Relaxed structures from a DFT study of As on C's site at the Lomer edge dislocation in C (Fd-3m)

They can include metastable forms and reference structures, such as a clean host or a free molecule. Learned potentials proposed many of the starting structures, and made any amorphous part.

The defect in the dipole's cell (AsC559, charge +1), relaxed in r2SCAN:
560
Lattice="12.608 -12.6352 -1.2587 12.6073 12.6352 1.2585 0 0 10.0687" pbc="T T T"
C 12.615 -11.268 0.001
C 13.984 -10.378 0
C 11.478 -10.328 0.003
C 12.909 -7.664 -0.001
C 15.444 -7.689 -0.001
C 7.975 -7.567 0
C 10.436 -7.63 0
C 11.686 -6.757 0
C 14.188 -6.77 -0.001
C 16.75 -6.786 0.001
C 6.722 -6.734 0
C 9.222 -6.74 0
C 5.482 -4.231 0
C 7.962 -4.231 -0.001
C 10.395 -4.132 0
C 12.858 -4.07 0
C 15.401 -4.034 0.001
C 18.002 -4.003 0.024
C 20.657 -4.003 0.024
C 6.722 -3.433 -0.001
C 4.312 -3.304 -0.001
C 9.132 -3.304 -0.001
C 11.551 -3.189 0
C 14.051 -3.146 0
C 16.628 -3.083 0.006
C 22.031 -3.084 0.006
C 5.923 -0.848 -0.001
C 7.52 -0.848 -0.001
C 0.992 -0.469 0
C 3.5 -0.545 0
C 9.943 -0.545 -0.001
C 12.451 -0.469 0
C 14.971 -0.413 0.004
C 23.687 -0.413 0.003
C 17.517 -0.257 0.018
C 21.142 -0.257 0.018
C 19.33 -3.113 0.14
C 12.474 -12.157 1.259
C 14.067 -9.484 1.258
C 11.564 -9.438 1.259
C 12.869 -8.56 1.258
C 15.412 -8.602 1.258
C 10.401 -8.499 1.258
C 6.722 -5.9 1.258
C 9.222 -5.893 1.258
C 11.684 -5.875 1.258
C 14.186 -5.863 1.258
C 16.744 -5.863 1.264
C 19.329 -5.859 1.263
C 5.469 -5.066 1.258
C 7.974 -5.066 1.258
C 10.433 -5.002 1.258
C 12.903 -4.966 1.258
C 15.439 -4.947 1.26
C 18.019 -4.926 1.271
C 6.722 -2.625 1.258
C 4.378 -2.438 1.258
C 9.065 -2.438 1.258
C 11.46 -2.297 1.258
C 13.964 -2.251 1.259
C 16.558 -2.18 1.263
C 22.101 -2.181 1.263
C 19.33 -2.1 1.307
C 5.637 -1.675 1.258
C 7.806 -1.675 1.258
C 3.318 -1.433 1.258
C 10.125 -1.433 1.258
C 12.594 -1.357 1.259
C 15.118 -1.303 1.261
C 23.54 -1.303 1.261
C 17.723 -1.175 1.264
C 20.935 -1.175 1.264
C 5.169 1.189 1.258
C 8.274 1.189 1.258
C 2.538 1.312 1.258
C 10.906 1.312 1.258
C 13.436 1.367 1.259
C 15.903 1.45 1.264
C 22.755 1.45 1.264
C 18.241 1.679 1.26
C 20.417 1.679 1.26
C 6.721 2.073 1.258
C 3.976 2.185 1.258
C 9.466 2.184 1.258
C 12.067 2.257 1.258
C 14.573 2.308 1.261
C 16.978 2.443 1.259
C 21.68 2.443 1.259
C 19.329 2.626 1.258
C 5.425 4.901 1.258
C 8.017 4.901 1.258
C 10.607 4.946 1.258
C 13.142 4.971 1.258
C 15.615 5.006 1.258
C 18.076 5.068 1.258
C 6.721 5.84 1.26
C 9.301 5.849 1.259
C 11.862 5.865 1.258
C 14.365 5.878 1.258
C 16.828 5.895 1.258
C 15.656 8.503 1.258
C 10.65 8.601 1.26
C 13.192 8.565 1.259
C 14.499 9.446 1.258
C 12 9.489 1.259
C 12.613 -11.269 2.516
C 13.983 -10.379 2.516
C 11.475 -10.331 2.516
C 12.909 -7.664 2.517
C 15.443 -7.691 2.518
C 7.975 -7.567 2.517
C 10.435 -7.63 2.517
C 11.685 -6.757 2.517
C 14.188 -6.771 2.517
C 16.747 -6.789 2.519
C 6.722 -6.734 2.517
C 9.222 -6.74 2.517
C 5.482 -4.231 2.517
C 7.962 -4.231 2.517
C 10.396 -4.132 2.517
C 12.86 -4.07 2.517
C 15.403 -4.034 2.518
C 18.007 -3.976 2.523
C 20.652 -3.977 2.523
C 6.722 -3.433 2.517
C 4.311 -3.304 2.517
C 9.132 -3.304 2.517
C 11.553 -3.19 2.517
C 14.055 -3.147 2.517
C 16.637 -3.089 2.52
C 22.022 -3.089 2.52
C 19.33 -2.998 2.544
C 5.923 -0.848 2.517
C 7.52 -0.848 2.517
C 0.988 -0.47 2.517
C 3.499 -0.545 2.517
C 9.945 -0.545 2.517
C 12.455 -0.47 2.517
C 14.985 -0.419 2.518
C 23.674 -0.418 2.518
C 17.589 -0.304 2.52
C 21.07 -0.304 2.52
C 5.001 0.311 2.517
C 8.442 0.311 2.517
C 2.397 0.427 2.517
C 11.046 0.427 2.517
C 13.577 0.479 2.517
C 16.086 0.556 2.519
C 22.573 0.556 2.519
C 18.525 0.847 2.516
C 20.133 0.846 2.516
C 6.721 2.997 2.517
C 4.042 3.088 2.517
C 9.401 3.088 2.517
C 11.984 3.152 2.517
C 14.487 3.198 2.518
C 16.915 3.308 2.517
C 21.743 3.308 2.517
C 19.329 3.434 2.517
C 5.409 3.968 2.517
C 8.034 3.968 2.517
C 10.639 4.033 2.517
C 13.182 4.075 2.517
C 15.65 4.136 2.517
C 18.088 4.233 2.517
C 20.57 4.233 2.517
C 16.829 6.742 2.517
C 9.307 6.772 2.523
C 11.865 6.772 2.517
C 14.367 6.761 2.517
C 15.618 7.633 2.517
C 8.032 7.709 2.53
C 10.612 7.688 2.519
C 13.147 7.669 2.517
C 14.59 10.339 2.517
C 12.086 10.384 2.518
C 13.456 11.278 2.517
C 12.474 -12.157 3.774
C 14.067 -9.484 3.775
C 11.564 -9.438 3.774
C 12.869 -8.56 3.774
C 15.411 -8.603 3.775
C 10.401 -8.499 3.775
C 6.722 -5.9 3.775
C 9.222 -5.893 3.775
C 11.684 -5.875 3.775
C 14.186 -5.863 3.775
C 16.746 -5.858 3.775
C 19.329 -5.851 3.775
C 5.469 -5.066 3.775
C 7.974 -5.066 3.775
C 10.433 -5.002 3.775
C 12.904 -4.967 3.775
C 15.439 -4.947 3.775
C 18.027 -4.91 3.775
C 6.722 -2.625 3.775
C 4.378 -2.438 3.775
C 9.066 -2.438 3.775
C 11.462 -2.297 3.775
C 13.969 -2.252 3.775
C 16.57 -2.182 3.775
C 22.089 -2.182 3.775
C 19.33 -2.075 3.775
C 5.637 -1.675 3.775
C 7.806 -1.675 3.775
C 3.317 -1.433 3.775
C 10.126 -1.433 3.775
C 12.597 -1.358 3.775
C 15.127 -1.305 3.775
C 23.531 -1.305 3.775
C 17.758 -1.185 3.775
C 20.901 -1.185 3.775
C 5.169 1.188 3.775
C 8.274 1.188 3.775
C 2.537 1.311 3.775
C 10.906 1.311 3.775
C 13.438 1.366 3.775
C 15.912 1.441 3.775
C 22.747 1.442 3.775
C 18.241 1.675 3.775
C 20.417 1.675 3.775
C 6.721 2.072 3.775
C 3.976 2.184 3.775
C 9.467 2.184 3.775
C 12.068 2.257 3.775
C 14.576 2.305 3.775
C 16.98 2.44 3.775
C 21.678 2.44 3.775
C 19.329 2.624 3.775
C 5.425 4.901 3.776
C 8.018 4.9 3.776
C 10.608 4.944 3.776
C 13.142 4.971 3.775
C 15.616 5.005 3.775
C 18.076 5.068 3.775
C 6.721 5.841 3.777
C 9.304 5.847 3.778
C 11.863 5.864 3.775
C 14.366 5.878 3.775
C 16.829 5.895 3.775
C 15.655 8.503 3.775
C 10.648 8.601 3.776
C 13.191 8.565 3.775
C 14.498 9.446 3.775
C 11.996 9.488 3.776
C 12.615 -11.268 5.032
C 13.984 -10.378 5.033
C 11.478 -10.328 5.03
C 12.908 -7.665 5.033
C 15.443 -7.691 5.032
C 7.975 -7.567 5.033
C 10.435 -7.63 5.033
C 11.685 -6.757 5.033
C 14.188 -6.771 5.033
C 16.747 -6.789 5.031
C 6.722 -6.734 5.033
C 9.222 -6.74 5.033
C 5.482 -4.231 5.034
C 7.962 -4.231 5.034
C 10.396 -4.132 5.034
C 12.86 -4.07 5.033
C 15.403 -4.034 5.032
C 18.007 -3.976 5.026
C 20.652 -3.977 5.026
C 6.722 -3.433 5.034
C 4.311 -3.304 5.034
C 9.132 -3.304 5.034
C 11.553 -3.19 5.033
C 14.055 -3.147 5.033
C 16.637 -3.089 5.03
C 22.022 -3.089 5.03
C 19.329 -2.998 5.006
C 5.923 -0.848 5.034
C 7.52 -0.848 5.034
C 0.988 -0.47 5.033
C 3.498 -0.545 5.034
C 9.945 -0.545 5.034
C 12.455 -0.47 5.033
C 14.985 -0.419 5.032
C 23.674 -0.418 5.032
C 17.589 -0.304 5.03
C 21.07 -0.304 5.03
C 5.001 0.311 5.034
C 8.442 0.311 5.034
C 2.397 0.427 5.033
C 11.046 0.427 5.033
C 13.577 0.479 5.033
C 16.086 0.556 5.031
C 22.573 0.556 5.031
C 18.525 0.847 5.034
C 20.133 0.846 5.034
C 6.721 2.996 5.034
C 4.041 3.088 5.034
C 9.401 3.088 5.034
C 11.984 3.151 5.033
C 14.487 3.197 5.032
C 16.915 3.308 5.033
C 21.743 3.308 5.032
C 19.329 3.434 5.033
C 5.408 3.967 5.034
C 8.034 3.967 5.034
C 10.64 4.032 5.034
C 13.182 4.075 5.033
C 15.65 4.136 5.033
C 18.088 4.232 5.033
C 20.57 4.233 5.033
C 16.829 6.742 5.033
C 9.305 6.777 5.034
C 11.865 6.772 5.034
C 14.367 6.761 5.034
C 15.618 7.633 5.034
C 8.023 7.725 5.034
C 10.612 7.688 5.034
C 13.147 7.669 5.034
C 14.588 10.338 5.034
C 12.081 10.384 5.034
C 13.454 11.277 5.034
C 19.329 -2.1 6.243
C 12.478 -12.156 6.291
C 14.067 -9.484 6.292
C 11.564 -9.437 6.291
C 12.869 -8.56 6.292
C 15.412 -8.602 6.292
C 10.402 -8.499 6.292
C 6.722 -5.9 6.292
C 9.222 -5.893 6.292
C 11.684 -5.875 6.292
C 14.185 -5.863 6.292
C 16.744 -5.863 6.286
C 19.329 -5.859 6.287
C 5.469 -5.066 6.292
C 7.974 -5.066 6.292
C 10.433 -5.002 6.292
C 12.903 -4.967 6.292
C 15.438 -4.947 6.29
C 18.019 -4.926 6.279
C 6.722 -2.625 6.292
C 4.378 -2.438 6.292
C 9.065 -2.438 6.292
C 11.46 -2.297 6.292
C 13.964 -2.251 6.291
C 16.558 -2.181 6.286
C 22.101 -2.181 6.286
C 5.637 -1.675 6.292
C 7.806 -1.675 6.292
C 3.318 -1.433 6.292
C 10.125 -1.433 6.292
C 12.594 -1.357 6.291
C 15.118 -1.303 6.289
C 23.54 -1.303 6.289
C 17.723 -1.175 6.286
C 20.935 -1.175 6.286
C 5.169 1.188 6.292
C 8.274 1.188 6.292
C 2.537 1.312 6.292
C 10.906 1.312 6.292
C 13.437 1.367 6.291
C 15.903 1.45 6.286
C 22.755 1.45 6.286
C 18.241 1.679 6.29
C 20.417 1.679 6.29
C 6.721 2.072 6.292
C 3.976 2.184 6.292
C 9.466 2.184 6.292
C 12.067 2.257 6.292
C 14.573 2.308 6.289
C 16.978 2.443 6.291
C 21.68 2.443 6.291
C 19.329 2.626 6.292
C 5.425 4.901 6.291
C 8.018 4.9 6.291
C 10.608 4.944 6.291
C 13.143 4.97 6.292
C 15.615 5.005 6.292
C 18.076 5.068 6.292
C 6.721 5.841 6.29
C 9.304 5.847 6.29
C 11.863 5.864 6.292
C 14.366 5.878 6.292
C 16.828 5.895 6.292
C 15.655 8.503 6.292
C 10.648 8.601 6.291
C 13.191 8.565 6.292
C 14.498 9.446 6.292
C 11.996 9.488 6.291
C 19.329 -3.113 7.409
C 16.75 -6.786 7.549
C 15.401 -4.034 7.549
C 18.002 -4.003 7.526
C 20.657 -4.003 7.526
C 14.051 -3.146 7.55
C 16.628 -3.083 7.544
C 22.031 -3.083 7.544
C 14.971 -0.413 7.546
C 23.687 -0.413 7.546
C 17.517 -0.257 7.532
C 21.141 -0.257 7.532
C 13.573 0.48 7.549
C 16.069 0.571 7.538
C 22.59 0.571 7.538
C 14.487 3.198 7.55
C 16.914 3.309 7.55
C 21.744 3.309 7.55
C 9.307 6.772 7.544
C 8.032 7.709 7.538
C 10.612 7.688 7.549
C 12.086 10.384 7.549
C 12.615 -11.268 7.551
C 13.984 -10.378 7.551
C 11.478 -10.328 7.551
C 12.909 -7.664 7.551
C 15.444 -7.689 7.551
C 7.975 -7.567 7.551
C 10.436 -7.63 7.551
C 11.686 -6.757 7.551
C 14.188 -6.77 7.551
C 6.722 -6.734 7.551
C 9.223 -6.74 7.551
C 5.482 -4.231 7.551
C 7.962 -4.231 7.551
C 10.395 -4.132 7.551
C 12.858 -4.07 7.55
C 6.722 -3.433 7.551
C 4.312 -3.304 7.551
C 9.132 -3.304 7.551
C 11.551 -3.189 7.55
C 5.923 -0.849 7.551
C 7.52 -0.848 7.551
C 0.992 -0.469 7.55
C 3.5 -0.545 7.551
C 9.943 -0.545 7.551
C 12.451 -0.469 7.55
C 5.001 0.311 7.551
C 8.442 0.311 7.551
C 2.398 0.427 7.551
C 11.045 0.427 7.551
C 18.509 0.854 7.55
C 20.149 0.854 7.55
C 6.721 2.996 7.551
C 4.042 3.088 7.551
C 9.401 3.088 7.551
C 11.984 3.152 7.551
C 19.329 3.435 7.55
C 5.409 3.968 7.55
C 8.034 3.968 7.55
C 10.639 4.033 7.551
C 13.182 4.075 7.55
C 15.649 4.137 7.55
C 18.088 4.233 7.55
C 20.571 4.233 7.55
C 16.829 6.742 7.551
C 11.865 6.772 7.55
C 14.367 6.76 7.55
C 15.618 7.633 7.551
C 13.147 7.669 7.55
C 14.59 10.338 7.55
C 13.456 11.278 7.55
C 12.478 -12.155 8.811
C 14.067 -9.483 8.81
C 11.564 -9.437 8.81
C 12.869 -8.56 8.81
C 15.412 -8.601 8.809
C 10.402 -8.499 8.81
C 6.722 -5.9 8.809
C 9.222 -5.893 8.809
C 11.684 -5.875 8.809
C 14.186 -5.862 8.809
C 16.748 -5.857 8.809
C 19.329 -5.857 8.809
C 5.469 -5.066 8.809
C 7.974 -5.066 8.809
C 10.433 -5.002 8.809
C 12.904 -4.966 8.809
C 15.441 -4.945 8.809
C 18.033 -4.917 8.809
C 6.722 -2.625 8.809
C 4.379 -2.439 8.809
C 9.064 -2.439 8.809
C 11.457 -2.297 8.809
C 13.952 -2.25 8.809
C 16.513 -2.173 8.809
C 22.145 -2.173 8.809
As 19.329 -1.92 8.809
C 5.637 -1.675 8.809
C 7.806 -1.675 8.809
C 3.32 -1.433 8.809
C 10.123 -1.433 8.809
C 12.589 -1.357 8.809
C 15.097 -1.301 8.809
C 23.561 -1.301 8.809
C 17.57 -1.077 8.809
C 21.089 -1.077 8.809
C 5.169 1.189 8.809
C 8.274 1.189 8.809
C 2.538 1.312 8.809
C 10.905 1.312 8.809
C 13.436 1.367 8.809
C 15.903 1.451 8.809
C 22.755 1.451 8.809
C 18.24 1.681 8.809
C 20.419 1.681 8.809
C 6.721 2.073 8.809
C 3.977 2.184 8.809
C 9.466 2.184 8.809
C 12.067 2.257 8.809
C 14.573 2.307 8.809
C 16.977 2.445 8.809
C 21.682 2.445 8.809
C 19.329 2.628 8.809
C 5.425 4.901 8.809
C 8.017 4.901 8.809
C 10.607 4.946 8.809
C 13.142 4.971 8.809
C 15.615 5.006 8.809
C 18.076 5.068 8.809
C 6.721 5.84 8.808
C 9.301 5.849 8.808
C 11.862 5.865 8.809
C 14.365 5.878 8.809
C 16.828 5.895 8.809
C 15.656 8.503 8.809
C 10.65 8.601 8.808
C 13.192 8.565 8.809
C 14.499 9.446 8.809
C 12 9.489 8.808
C 5.001 0.311 10.068
C 8.442 0.311 10.068
C 2.398 0.427 10.068
C 11.045 0.427 10.068
C 13.573 0.48 10.069
C 16.069 0.571 10.081
C 22.59 0.571 10.081
C 18.509 0.854 10.068
C 20.149 0.854 10.068
C 6.721 2.997 10.068
C 4.042 3.089 10.068
C 9.401 3.088 10.068
C 11.984 3.152 10.068
C 14.487 3.198 10.069
C 16.914 3.309 10.069
C 21.744 3.309 10.069
C 19.329 3.435 10.068
C 5.409 3.969 10.068
C 8.034 3.969 10.068
C 10.638 4.034 10.068
C 13.182 4.075 10.068
C 15.649 4.137 10.068
C 18.088 4.233 10.068
C 20.571 4.233 10.068
C 16.829 6.742 10.068
C 9.303 6.778 10.068
C 11.864 6.773 10.068
C 14.367 6.761 10.068
C 15.618 7.633 10.068
C 8.018 7.718 10.068
C 10.61 7.69 10.068
C 13.147 7.669 10.068
C 14.593 10.339 10.068
C 12.099 10.385 10.068
C 13.462 11.278 10.068
